Relaxed point defects in Bi4MgO9 (P2/c)

Each is one defect in a periodic cell, named by the atoms that it adds and removes. Nearby atoms may have rearranged, and its site needn't be the most stable one. Unless it was free, the lattice is the bulk crystal's, which may come from another functional.

Po in place of one Bi atom (Bi15Mg4O36Po, charge -1), loosely relaxed in r2SCAN:
56
Lattice="8.2583 -5.659 -0.0187 -8.2583 -5.659 0.0187 -1.0807 -5.659 -8.5179" pbc="T T T"
O -3.584 -13.938 -8.268
Po 0.185 -15.776 -8.067
Bi 0.192 -10.214 -8.071
O -3.522 -8.288 -8.134
O -3.676 -11.261 -7.794
O 4.531 -11.244 -7.849
O -0.75 -12.134 -7.595
O -0.87 -6.427 -7.57
Bi -5.287 -12.768 -7.335
Bi 2.951 -12.833 -7.322
O -0.995 -9.133 -6.778
O -1.134 -14.669 -6.727
Mg 5.345 -9.876 -6.451
O 1.281 -10.951 -6.41
Mg -2.905 -9.762 -6.395
O -7.105 -11.016 -6.304
O -4.83 -9.166 -6.059
O 3.535 -9.111 -6.023
Bi -0.519 -7.169 -5.552
Bi -0.533 -12.893 -5.512
O 3.303 -6.459 -5.263
O -4.94 -6.453 -5.238
O -2.111 -11.3 -5.095
O -2.084 -5.614 -5.044
Bi -5.968 -10.25 -4.71
Bi 2.354 -10.206 -4.732
O -2.293 -8.315 -4.687
O 6.105 -8.287 -4.394
O -7.156 -8.692 -3.975
O 1.15 -8.677 -3.955
Bi -3.419 -6.773 -3.827
Bi 4.836 -6.741 -3.842
O 1.032 -11.343 -3.476
O 1.007 -5.714 -3.439
O -4.398 -10.492 -3.323
O 3.886 -10.532 -3.317
Bi -0.557 -9.818 -3.037
Bi -0.587 -4.136 -3.01
O 3.661 -7.85 -2.587
O -4.601 -7.861 -2.529
O -2.259 -6.078 -2.184
O 5.879 -5.987 -2.16
Mg 1.84 -7.168 -2.098
Mg -6.42 -7.111 -2.035
O -0.06 -2.2 -1.764
O -0.004 -7.927 -1.675
Bi -3.994 -4.132 -1.258
Bi 4.194 -4.137 -1.284
O -0.262 -10.605 -1.043
O -0.29 -4.842 -0.943
O 2.628 -5.689 -0.767
O -5.477 -5.715 -0.71
Bi -1.233 -6.773 -0.461
Bi 6.972 -6.763 -0.509
O 2.443 -3 -0.36
O 2.654 -8.594 -0.346

Po in place of one Bi atom (Bi15Mg4O36Po, atomic moments summing to 0.9 μB), relaxed in r2SCAN:
56
Lattice="8.2583 -5.659 -0.0187 -8.2583 -5.659 0.0187 -1.0807 -5.659 -8.5179" pbc="T T T"
O -3.562 -13.932 -8.261
O -3.618 -8.3 -8.306
Bi 0.186 -10.216 -8.081
Bi 0.168 -15.808 -8.006
O 4.556 -11.282 -7.798
O -3.704 -11.239 -7.778
O -0.771 -12.134 -7.58
O -0.881 -6.442 -7.534
Bi -5.258 -12.809 -7.27
Bi 2.98 -12.811 -7.299
O -1.009 -9.137 -6.781
O -1.103 -14.715 -6.658
O 1.293 -10.946 -6.422
Mg 5.368 -9.934 -6.395
O -7.007 -11.064 -6.322
Mg -2.878 -9.827 -6.346
O -4.767 -9.136 -6.025
O 3.565 -9.115 -6
Bi -0.489 -12.858 -5.496
Bi -0.493 -7.194 -5.53
O 3.35 -6.479 -5.22
O -4.873 -6.389 -5.229
O -2.071 -11.288 -5.059
O -2.046 -5.616 -4.974
Bi -5.93 -10.24 -4.708
Bi 2.335 -10.192 -4.741
O -2.245 -8.32 -4.622
O 6.131 -8.282 -4.402
O -7.128 -8.681 -3.98
O 1.181 -8.657 -3.909
Bi -3.391 -6.781 -3.796
Bi 4.884 -6.734 -3.807
O 1.021 -11.349 -3.519
O 1.024 -5.707 -3.467
O -4.394 -10.513 -3.29
O 3.839 -10.507 -3.262
Bi -0.562 -9.803 -3.003
Bi -0.562 -4.126 -3.026
O -4.603 -7.865 -2.531
O 3.724 -7.873 -2.506
Mg 1.821 -7.153 -2.158
O 5.929 -5.94 -2.151
Mg -6.44 -7.12 -2.099
O -2.377 -5.979 -2.105
O -0.054 -2.193 -1.782
O -0.063 -7.848 -1.738
Po -4.095 -4.146 -1.285
Bi 4.18 -4.126 -1.262
O -0.204 -10.604 -1.025
O -0.289 -4.836 -0.951
O -5.461 -5.677 -0.759
O 2.627 -5.709 -0.757
Bi 6.991 -6.772 -0.507
Bi -1.254 -6.738 -0.455
O 2.628 -8.661 -0.431
O 2.438 -2.999 -0.353

Po in place of one Bi atom (Bi39Mg10O90Po, charge +1), loosely relaxed in r2SCAN:
140
Lattice="-7.1777 -5.659 8.5366 -9.339 0 -8.4993 8.2583 -11.318 -0.0187" pbc="T T T"
O -3.54 -8.311 -8.197
O -9.11 -0.78 -7.52
Bi -5.26 -7.174 -7.279
O -1.008 -9.14 -6.756
Mg -2.89 -9.839 -6.414
O -7.023 -5.356 -6.398
O -4.749 -9.131 -5.999
O -4.763 -3.491 -5.99
Bi -8.729 -1.526 -5.483
O -4.911 -12.061 -5.208
O -4.974 -6.5 -5.198
O -2.058 -11.263 -4.978
O -2.072 -5.603 -5.033
Bi -5.971 -10.202 -4.731
Bi -5.973 -4.576 -4.727
O -2.211 -8.296 -4.539
O -10.432 -2.637 -4.528
O 1.122 -8.681 -3.986
O -7.14 -8.666 -3.916
O -7.178 -3.041 -3.949
Bi -3.393 -12.424 -3.795
Bi -3.41 -6.744 -3.815
Bi -3.408 -1.093 -3.804
O 0.972 -11.378 -3.552
O -7.297 -11.368 -3.529
O -7.33 -5.735 -3.535
O -4.462 -10.487 -3.255
O 3.837 -10.524 -3.306
O -4.49 -4.914 -3.264
O -12.666 -4.88 -3.232
Bi -8.86 -9.793 -2.986
Bi -0.592 -9.788 -3.047
Bi -8.903 -4.166 -3.014
Bi -0.579 -4.132 -3.043
O -4.62 -2.204 -2.555
O -4.59 -13.512 -2.533
O -4.591 -7.887 -2.479
Mg -6.499 -12.893 -2.23
Mg -6.485 -7.12 -2.174
O -2.354 -5.958 -2.161
O -2.444 -11.576 -2.083
Mg 1.794 -7.137 -2.142
O -10.585 -6.015 -2.094
Mg -6.495 -1.502 -2.139
O -2.358 -0.336 -2.12
O -0.148 -13.461 -1.803
O -0.079 -7.836 -1.779
O -8.365 -13.515 -1.743
O -8.303 -7.866 -1.672
Po -4.148 -9.791 -1.299
Bi 4.166 -9.815 -1.25
Bi -4.102 -4.117 -1.264
Bi -12.335 -4.167 -1.188
O -8.474 -10.555 -0.96
O -0.265 -10.522 -1.002
O -8.511 -4.864 -0.954
O -0.268 -4.869 -1.004
O 2.591 -11.372 -0.761
O -5.581 -11.326 -0.781
O 2.606 -5.714 -0.758
O -13.899 -5.728 -0.701
O -5.639 -5.726 -0.723
Bi -1.296 -12.39 -0.474
Bi -1.295 -6.755 -0.502
Bi -1.271 -1.102 -0.462
Bi -9.518 -12.428 -0.431
Bi -9.509 -6.757 -0.416
O -5.829 -3.009 -0.351
O -5.812 -14.348 -0.337
O -5.736 -8.733 -0.327
O 2.458 -8.676 -0.3
O -2.601 -8.286 0.103
O -2.45 -13.942 0.34
O -2.484 -2.64 0.301
Bi 1.241 -10.215 0.439
O -10.694 -8.298 0.378
Bi 1.245 -4.569 0.439
Bi -7.005 -15.881 0.468
Bi -6.994 -10.247 0.486
Bi -6.99 -4.557 0.467
O 5.623 -11.272 0.723
O -2.649 -11.238 0.73
O -10.84 -11.276 0.788
O -10.88 -5.599 0.758
O -2.616 -5.622 0.759
O 0.206 -6.449 0.95
O -7.94 -12.159 0.959
O 0.207 -12.088 0.976
O -7.991 -6.436 1.014
Bi -4.199 -7.137 1.236
Bi -4.171 -12.853 1.27
Bi 4.085 -12.839 1.252
Bi -12.444 -7.173 1.256
O 0.004 -9.12 1.688
O 0.069 -3.471 1.733
O -8.15 -9.128 1.756
O -8.168 -3.47 1.767
O -5.901 -16.649 2.114
Mg -1.781 -15.471 2.138
O -5.892 -10.992 2.128
O 2.303 -10.977 2.114
Mg -10.049 -9.781 2.15
O -5.876 -5.283 2.13
Mg -1.785 -4.184 2.142
Mg -1.796 -9.908 2.175
O -3.65 -14.782 2.528
O -3.631 -9.113 2.514
O -3.622 -3.432 2.583
Bi -7.666 -12.837 3.038
Bi 0.593 -12.835 3.003
Bi 0.583 -7.182 2.991
Bi -7.637 -7.133 3.065
O -3.793 -12.085 3.28
O -12.086 -6.449 3.291
O -3.818 -6.433 3.291
O -0.952 -11.264 3.544
O -0.957 -5.605 3.539
O -9.217 -5.585 3.559
Bi -4.85 -15.887 3.793
Bi -4.827 -10.202 3.803
Bi -4.832 -4.552 3.833
O -9.377 -8.28 3.934
O -1.117 -13.952 3.954
O -1.104 -8.3 3.983
O 2.235 -14.334 4.627
O -6.035 -8.668 4.574
Bi -2.311 -12.418 4.745
Bi -2.318 -6.765 4.733
O -6.191 -11.365 4.983
O -6.212 -5.721 4.983
O -3.328 -10.524 5.247
Bi 0.476 -15.462 5.494
O -3.521 -13.507 6.013
O -3.519 -7.856 6.011
O -1.256 -11.633 6.414
Mg -5.385 -7.161 6.401
O -7.262 -7.845 6.774
Bi -3.01 -9.791 7.286
O 0.821 -16.194 7.533
O -4.74 -8.683 8.204

Po in place of one Bi atom (Bi15Mg4O36Po, charge +1), loosely relaxed in HSE06:
56
Lattice="8.2583 -5.659 -0.0187 -8.2583 -5.659 0.0187 -1.0807 -5.659 -8.5179" pbc="T T T"
O -3.582 -8.297 -8.275
O -3.483 -13.918 -8.123
Bi 0.186 -10.232 -8.067
Bi -8.076 -10.269 -8.018
O 4.615 -11.308 -7.75
O -3.736 -11.239 -7.802
O -0.818 -6.478 -7.567
O -0.872 -12.089 -7.544
Bi -5.209 -12.855 -7.228
Bi 3.053 -12.816 -7.242
O -0.947 -14.815 -6.759
O -0.99 -9.144 -6.787
O -6.953 -10.995 -6.405
O 1.248 -10.994 -6.401
Mg -2.868 -9.829 -6.379
Mg 5.401 -9.799 -6.378
O 3.495 -9.16 -5.994
O -4.737 -9.126 -5.966
Bi -0.516 -12.808 -5.522
Bi -0.511 -7.195 -5.515
O 3.379 -6.461 -5.222
O -4.878 -6.404 -5.184
O -2.053 -11.271 -4.979
O -2.045 -5.613 -4.97
Bi -5.917 -10.236 -4.713
Bi 2.29 -10.228 -4.741
O -2.212 -8.275 -4.584
O 6.025 -8.276 -4.618
O -7.067 -8.702 -3.885
O 1.162 -8.695 -3.89
Bi -3.369 -6.748 -3.777
Bi 4.882 -6.749 -3.793
O 0.991 -5.704 -3.556
O 0.977 -11.361 -3.537
O -4.449 -10.574 -3.252
O 3.777 -10.506 -3.239
Bi -0.566 -9.791 -2.986
Bi -0.539 -4.129 -3.014
O 3.72 -7.888 -2.475
O -4.546 -7.84 -2.515
Mg -6.463 -7.218 -2.178
Mg 1.782 -7.148 -2.161
O 5.92 -5.978 -2.13
O -2.421 -5.912 -2.08
O -0.132 -7.793 -1.758
O -0.104 -2.167 -1.771
Po -4.185 -4.147 -1.299
Bi 4.138 -4.15 -1.265
O -0.207 -10.544 -0.968
O -0.23 -4.87 -0.984
O -5.588 -5.665 -0.768
O 2.61 -5.723 -0.731
Bi 6.987 -6.767 -0.488
Bi -1.295 -6.711 -0.461
O 2.465 -8.761 -0.412
O 2.416 -3.047 -0.39

Po in place of one Bi atom (Bi15Mg4O36Po, charge -1), loosely relaxed in HSE06:
56
Lattice="8.2583 -5.659 -0.0187 -8.2583 -5.659 0.0187 -1.0807 -5.659 -8.5179" pbc="T T T"
O -3.636 -13.867 -8.399
O -3.572 -8.263 -8.269
Bi 0.195 -10.229 -8.051
Bi 0.094 -15.7 -7.955
O 4.519 -11.278 -7.846
O -3.657 -11.23 -7.824
O -0.763 -12.134 -7.591
O -0.971 -6.404 -7.517
Bi -5.258 -12.709 -7.359
Bi 2.987 -12.845 -7.309
O -1.017 -9.148 -6.806
O -1.331 -14.606 -6.637
O 1.303 -10.916 -6.407
Mg 5.293 -10.012 -6.411
Mg -2.898 -9.823 -6.357
O -7.095 -11.112 -6.247
O -4.815 -9.185 -6.043
O 3.578 -9.118 -5.955
Bi -0.546 -7.188 -5.563
Bi -0.577 -12.923 -5.5
O 3.401 -6.447 -5.28
O -4.862 -6.393 -5.231
O -2.116 -11.337 -5.099
O -2.081 -5.637 -4.982
Bi -5.959 -10.296 -4.725
Bi 2.358 -10.197 -4.741
O -2.308 -8.316 -4.66
O 6.218 -8.21 -4.142
O -7.138 -8.734 -4.032
O 1.183 -8.685 -3.946
Bi -3.403 -6.789 -3.798
Bi 4.86 -6.715 -3.807
O 1.08 -11.316 -3.471
O 1.05 -5.716 -3.42
O -4.435 -10.522 -3.298
O 3.849 -10.523 -3.255
Bi -0.494 -9.8 -2.994
Bi -0.521 -4.116 -2.995
O -4.616 -7.862 -2.555
O 3.682 -7.883 -2.628
O -2.261 -6.074 -2.177
Mg 1.857 -7.142 -2.137
O 5.856 -5.948 -2.126
Mg -6.401 -7.063 -2.025
O -0.02 -2.19 -1.727
O 0.029 -7.925 -1.636
Po -4.058 -4.13 -1.304
Bi 4.16 -4.127 -1.271
O -0.209 -10.656 -1.063
O -0.251 -4.857 -0.941
O -5.283 -5.68 -0.737
O 2.622 -5.69 -0.736
Bi -1.216 -6.751 -0.473
Bi 6.981 -6.747 -0.533
O 2.815 -8.624 -0.444
O 2.436 -3.014 -0.32

Po in place of one Bi atom (Bi15Mg4O36Po, atomic moments summing to 0.9 μB), loosely relaxed in HSE06:
56
Lattice="8.2583 -5.659 -0.0187 -8.2583 -5.659 0.0187 -1.0807 -5.659 -8.5179" pbc="T T T"
O -3.549 -13.905 -8.271
O -3.6 -8.267 -8.315
Bi 0.185 -10.232 -8.066
Bi 0.167 -15.816 -7.994
O -3.681 -11.252 -7.785
O 4.566 -11.289 -7.804
O -0.808 -12.118 -7.569
O -0.915 -6.445 -7.534
Bi -5.211 -12.805 -7.263
Bi 3.021 -12.82 -7.287
O -1.012 -9.152 -6.796
O -1.116 -14.716 -6.658
O 1.295 -10.937 -6.419
Mg 5.36 -9.943 -6.392
O -7.006 -11.077 -6.315
Mg -2.878 -9.85 -6.342
O -4.77 -9.155 -6.01
O 3.561 -9.126 -5.982
Bi -0.524 -12.865 -5.504
Bi -0.536 -7.207 -5.549
O 3.396 -6.463 -5.231
O -4.854 -6.382 -5.224
O -2.079 -11.298 -5.037
O -2.057 -5.629 -4.968
Bi -5.934 -10.259 -4.717
Bi 2.334 -10.203 -4.75
O -2.263 -8.297 -4.618
O 6.126 -8.254 -4.383
O -7.117 -8.709 -3.99
O 1.196 -8.682 -3.913
Bi -3.391 -6.769 -3.788
Bi 4.885 -6.722 -3.79
O 1.033 -11.337 -3.527
O 1.03 -5.7 -3.478
O -4.43 -10.532 -3.279
O 3.818 -10.501 -3.258
Bi -0.522 -9.793 -2.991
Bi -0.529 -4.119 -3.016
O 3.721 -7.868 -2.531
O -4.603 -7.849 -2.55
Mg 1.821 -7.14 -2.159
Mg -6.441 -7.105 -2.103
O -2.37 -5.994 -2.113
O 5.919 -5.94 -2.141
O -0.063 -2.176 -1.765
O -0.057 -7.847 -1.713
Po -4.132 -4.134 -1.309
Bi 4.138 -4.118 -1.268
O -0.184 -10.616 -1.032
O -0.251 -4.856 -0.962
O -5.452 -5.652 -0.775
O 2.616 -5.698 -0.742
O 2.628 -8.672 -0.453
Bi 6.988 -6.754 -0.517
Bi -1.251 -6.726 -0.468
O 2.42 -3.024 -0.344
